Relaxed structures from a DFT study of interstitial F in amorphous In-Ga-Zn oxide (In:Ga:Zn = 1:1:2)

They can include metastable forms and reference structures, such as a clean host or a free molecule. Learned potentials proposed many of the starting structures, and made any amorphous part.

A periodic cell (FGa18In18O90Zn36, charge -1), relaxed in r2SCAN:
163
Lattice="12.9094 0 0 0 12.9094 0 0 0 12.9094" pbc="T T T"
Ga 9.511 0.13 0.017
O 6.025 6.052 0.122
O 7.443 8.897 0.13
Ga 7.582 2.74 0.159
O 4.302 3.578 0.308
Ga 9.226 8.385 0.273
O 2.781 10.391 0.324
O 6.457 1.331 0.374
O 0.376 4.811 0.536
In 11.112 5.551 0.547
O 2.644 7.182 0.518
Zn 3.897 11.894 0.487
Ga 3.577 8.786 0.631
O 9.268 6.615 0.703
O 0.795 0.179 0.798
O 5.818 11.655 0.81
Ga 12.044 8.872 0.978
O 3.587 0.778 1.24
Zn 7.597 5.868 1.156
Zn 12.353 11.832 1.268
Zn 6.349 9.871 1.398
O 10.915 3.716 1.62
In 0.931 6.677 1.569
O 10.307 9.172 1.552
O 9.092 12.255 1.6
O 7.643 3.87 1.671
Ga 1.915 0.852 2.043
Zn 5.273 1.449 1.967
In 3.188 4.051 2.006
O 4.78 8.872 1.995
O 0.534 8.66 2.123
Zn 7.228 12.345 2.073
O 1.606 2.651 2.268
In 12.853 3.916 2.494
O 11.954 6.203 2.496
Zn 9.393 3.958 2.67
O 7.415 10.483 2.942
Zn 6.116 4.416 2.96
O 1.734 5.293 2.959
O 4.47 5.492 2.979
O 6.999 6.397 2.973
In 9.544 10.544 2.973
O 11.874 11.05 3.01
O 4.586 2.872 3.095
O 6.579 0.796 3.241
In 5.138 7.405 3.389
O 2.027 12.867 3.628
O 12.075 1.2 3.848
Zn 8.492 7.197 3.764
Zn 0.107 9.486 3.784
O 9.452 5.495 4.084
O 9.128 2.658 4.213
O 9.426 8.725 4.311
Ga 11.564 12.374 4.288
Ga 7.523 1.759 4.433
Zn 2.968 5.6 4.436
O 12.253 4.215 4.513
In 11.56 6.254 4.527
O 9.792 12.014 4.483
Zn 6.474 10.261 4.61
Zn 2.995 11.523 4.635
O 6.574 3.443 4.739
Zn 0.954 0.977 4.786
O 1.623 10.121 4.782
O 6.069 8.407 4.946
O 4.933 11.44 4.915
In 11.111 2.623 5.003
Ga 4.658 2.938 4.957
O 3.5 7.326 5.022
Zn 8.26 4.367 5.141
O 12.816 7.97 5.16
O 3.378 4.102 5.5
Zn 1.886 8.294 5.595
Ga 5.562 0.009 5.806
O 7.342 0.617 5.869
O 12.499 12.311 5.874
O 4.547 1.485 5.989
Ga 8.985 9.014 6.085
Zn 8.807 12.244 6.092
O 7.821 10.486 6.151
O 1.224 1.996 6.276
Zn 0.872 10.937 6.408
O 11.031 6.369 6.564
In 4.884 8.025 6.599
O 2.606 11.952 6.693
Zn 2.091 3.592 6.788
O 8.216 7.497 6.836
O 10.74 2.097 6.914
O 8.872 4.363 6.926
O 3.111 9.215 6.997
O 10.489 9.33 7.095
Ga 9.376 6.12 7.245
Zn 11.543 0.346 7.36
In 12.109 8.015 7.39
Zn 1.889 0.688 7.5
Ga 3.926 10.912 7.54
O 5.403 12.217 7.576
O 1.114 7.2 7.724
O 9.776 12.532 7.731
O 5.768 6.556 7.848
Zn 6.895 10.845 7.88
Ga 9.745 3.164 8.02
O 5.428 9.617 7.956
O 0.368 10.018 8.038
O 3.164 4.955 8.257
Zn 10.169 10.623 8.427
O 0.147 0.521 8.552
Zn 5.139 0.984 8.585
O 1.175 3.563 8.577
Zn 7.407 7.263 8.72
Zn 1.255 5.565 8.768
In 1.96 8.851 8.786
Ga 4.462 5.983 8.947
O 3.132 0.921 9.02
O 5.173 2.882 9.022
O 11.039 3.898 9.145
O 9.032 6.128 9.067
O 8.316 10.866 9.131
Zn 12.821 2.334 9.271
Zn 0.05 11.616 9.327
O 8.736 2.437 9.388
O 11.762 7.014 9.443
O 3.658 7.655 9.424
O 3.319 10.797 9.387
In 8.71 0.125 9.537
In 3.18 3.194 9.518
O 6.686 0.709 9.908
Zn 6.863 2.742 9.908
Ga 10.627 5.652 9.864
O 11.275 11.035 9.862
In 4.928 9.345 10.046
F 10.605 0.869 10.196
O 6.848 8.226 10.268
Ga 2.918 12.458 10.261
O 4.373 5.36 10.736
O 1.229 5.739 10.762
O 1.433 8.658 10.851
O 6.026 10.82 10.932
O 1.214 12.08 10.913
Zn 12.828 7.372 10.993
In 7.94 10.033 11.029
In 10.409 2.845 11.061
O 12.502 2.43 11.241
O 2.342 2.769 11.334
In 2.881 6.927 11.345
O 10.512 4.899 11.547
O 4.065 0.08 11.61
O 6.871 3.676 11.629
O 8.452 12.228 11.602
O 9.764 9.272 11.665
Zn 11.035 10.779 11.677
Zn 0.879 3.973 11.783
In 6.251 12.695 11.798
O 4.449 8.392 11.917
Zn 1.343 10.332 11.942
Zn 0.034 0.662 11.977
Zn 6.282 7.617 12.044
Ga 5.355 4.627 12.128
Zn 3.555 1.853 12.463
O 9.204 1.974 12.572
O 11.258 12.593 12.634
O 12.159 7.356 12.818
O 12.537 10.297 12.862

A periodic cell (FGa18In18O90Zn36, charge -1), relaxed in HSE06:
163
Lattice="12.9094 0 0 0 12.9094 0 0 0 12.9094" pbc="T T T"
Ga 9.505 0.131 0.013
Ga 7.581 2.742 0.148
O 6.05 6.056 0.109
O 7.442 8.898 0.131
O 6.445 1.343 0.346
O 4.293 3.604 0.307
Ga 9.22 8.391 0.272
O 2.787 10.394 0.334
O 0.371 4.823 0.533
O 2.626 7.203 0.504
Zn 3.901 11.905 0.485
In 11.114 5.555 0.552
Ga 3.577 8.789 0.632
O 9.28 6.624 0.704
O 0.777 0.195 0.819
O 5.822 11.662 0.805
Ga 12.034 8.867 0.979
O 3.578 0.792 1.235
Zn 7.607 5.873 1.156
Zn 12.347 11.828 1.269
Zn 6.345 9.875 1.397
O 10.929 3.73 1.627
In 0.93 6.676 1.561
O 10.298 9.177 1.55
O 9.095 12.252 1.594
O 7.649 3.872 1.658
Ga 1.913 0.869 2.045
Zn 5.271 1.46 1.954
In 3.197 4.054 2.011
O 4.784 8.854 1.989
O 0.517 8.643 2.121
Zn 7.233 12.344 2.074
O 1.605 2.668 2.257
In 12.862 3.937 2.486
O 11.971 6.19 2.508
Zn 9.396 3.944 2.666
O 1.749 5.301 2.94
O 7.414 10.488 2.94
Zn 6.124 4.427 2.961
O 4.476 5.504 2.976
O 7.004 6.402 2.975
In 9.534 10.541 2.969
O 11.869 11.042 3.014
O 4.592 2.887 3.094
O 6.602 0.828 3.203
In 5.148 7.406 3.391
O 2.035 12.882 3.623
Zn 8.515 7.179 3.769
Zn 0.11 9.473 3.781
O 12.052 1.183 3.864
O 9.467 5.485 4.09
O 9.127 2.657 4.219
O 9.409 8.736 4.312
Ga 11.552 12.355 4.292
Ga 7.515 1.766 4.426
Zn 2.983 5.603 4.426
O 12.255 4.198 4.505
In 11.58 6.231 4.535
O 9.789 11.989 4.483
Zn 6.477 10.259 4.614
Zn 2.996 11.526 4.628
O 6.578 3.45 4.735
Zn 0.929 0.955 4.786
O 1.621 10.118 4.779
O 6.045 8.412 4.949
O 4.941 11.457 4.894
In 11.105 2.618 4.993
Ga 4.663 2.949 4.953
O 3.503 7.327 5.025
Zn 8.272 4.359 5.155
O 12.82 7.952 5.166
O 3.384 4.109 5.499
Zn 1.892 8.3 5.588
Ga 5.555 0.009 5.81
O 7.336 0.607 5.842
O 12.492 12.3 5.871
O 4.566 1.496 5.974
Ga 8.993 9.008 6.088
Zn 8.8 12.239 6.088
O 7.825 10.475 6.162
O 1.252 1.971 6.268
Zn 0.876 10.934 6.408
O 11.031 6.369 6.557
In 4.874 8.031 6.598
O 2.613 11.94 6.692
Zn 2.085 3.579 6.767
O 8.228 7.489 6.834
O 10.75 2.112 6.904
O 8.882 4.366 6.936
O 3.11 9.208 7.007
O 10.489 9.31 7.113
Ga 9.384 6.12 7.252
Zn 11.536 0.351 7.354
In 12.106 8.001 7.394
Zn 1.891 0.671 7.505
Ga 3.92 10.907 7.554
O 5.397 12.212 7.571
O 1.096 7.196 7.747
O 9.766 12.537 7.734
O 5.745 6.574 7.85
Zn 6.889 10.836 7.881
Ga 9.745 3.157 8.022
O 5.416 9.618 7.96
O 0.382 10.009 8.035
O 3.17 4.952 8.28
Zn 10.16 10.626 8.433
O 0.143 0.508 8.548
Zn 5.139 0.972 8.603
O 1.187 3.55 8.566
Zn 7.4 7.252 8.719
Zn 1.265 5.555 8.78
In 1.954 8.84 8.784
O 3.13 0.911 9.027
O 5.165 2.874 9.028
Ga 4.452 5.998 8.959
O 9.027 6.127 9.068
O 8.309 10.878 9.139
O 11.016 3.895 9.163
Zn 12.846 2.317 9.28
Zn 0.058 11.603 9.333
O 8.729 2.419 9.368
O 3.651 7.669 9.431
O 3.328 10.798 9.395
In 8.702 0.129 9.537
In 3.181 3.184 9.503
O 11.744 7.002 9.454
O 6.686 0.703 9.913
Zn 6.863 2.741 9.905
Ga 10.61 5.647 9.879
O 11.286 11.017 9.858
In 4.928 9.35 10.047
F 10.592 0.873 10.204
O 6.844 8.237 10.259
Ga 2.921 12.453 10.27
O 4.391 5.405 10.75
O 1.242 5.749 10.767
O 1.429 8.66 10.843
O 6.028 10.816 10.938
O 1.223 12.074 10.917
Zn 12.827 7.368 10.992
In 7.934 10.035 11.023
In 10.419 2.846 11.067
O 12.504 2.428 11.24
O 2.361 2.787 11.32
In 2.88 6.944 11.343
O 4.071 0.081 11.608
O 6.862 3.677 11.626
O 10.506 4.891 11.559
O 8.447 12.236 11.598
O 9.744 9.284 11.67
Zn 11.034 10.776 11.672
Zn 0.893 3.981 11.785
In 6.253 12.69 11.796
O 4.442 8.405 11.915
Zn 0.018 0.659 11.995
Zn 6.272 7.631 12.041
Zn 1.344 10.326 11.954
Ga 5.358 4.64 12.129
Zn 3.569 1.866 12.456
O 9.206 1.978 12.567
O 11.248 12.587 12.636
O 12.149 7.354 12.822
O 12.532 10.291 12.869
